Relaxed crystal structures

Cs3IO5 (Cmcm), relaxed in HSE06:
{"group": "Cmcm", "cell": {"a": 9.73, "b": 9.125, "c": 9.242}, "sites": [["Cs", "4c", 0, 0.2169, 0.25], ["Cs", "8e", 0.2643, 0, 0], ["I", "4c", 0, 0.7392, 0.25], ["O", "4c", 0, 0.5394, 0.25], ["O", "8f", 0, 0.1682, 0.5753], ["O", "8g", 0.1904, 0.7422, 0.25]]}

CsIO3 (R3m), relaxed in HSE06:
{"group": "R3m", "cell": {"a": 6.697, "c": 8.249}, "sites": [["Cs", "3a", 0, 0, 0.48], ["I", "3a", 0, 0, -0.0042], ["O", "9b", 0.8621, 0.1379, 0.0958]]}

Cs2YIO6 (Fm-3m), relaxed in HSE06:
{"group": "Fm-3m", "cell": {"a": 8.486}, "sites": [["Cs", "8c", 0.25, 0.25, 0.25], ["Y", "4a", 0, 0, 0], ["I", "4b", 0.5, 0.5, 0.5], ["O", "24e", 0.2764, 0, 0]]}

Cs2LaIO6 (Fm-3m), relaxed in HSE06:
{"group": "Fm-3m", "cell": {"a": 8.693}, "sites": [["Cs", "8c", 0.25, 0.25, 0.25], ["La", "4a", 0, 0, 0], ["I", "4b", 0.5, 0.5, 0.5], ["O", "24e", 0.2821, 0, 0]]}

Cs2AcIO6 (Fm-3m), relaxed in HSE06:
{"group": "Fm-3m", "cell": {"a": 8.812}, "sites": [["Cs", "8c", 0.25, 0.25, 0.25], ["Ac", "4a", 0, 0, 0], ["I", "4b", 0.5, 0.5, 0.5], ["O", "24e", 0.2854, 0, 0]]}

Cs2Ti2O5 (C2/m), relaxed in HSE06:
{"group": "C2/m", "cell": {"a": 11.383, "b": 3.844, "c": 7.561, "beta": 100.9}, "sites": [["Cs", "4i", 0.3968, 0, 0.1526], ["Ti", "4i", 0.1468, 0, 0.4191], ["O", "4i", 0.12, 0, 0.1897], ["O", "4i", 0.321, 0, 0.5182], ["O", "2c", 0, 0, 0.5]]}

CsTaO3 (P4mm), relaxed in HSE06:
{"group": "P4mm", "cell": {"a": 3.815, "c": 6.251}, "sites": [["Cs", "1a", 0, 0, 0], ["Ta", "1b", 0.5, 0.5, 0.488], ["O", "1b", 0.5, 0.5, 0.7734], ["O", "2c", 0.5, 0, 0.406]]}
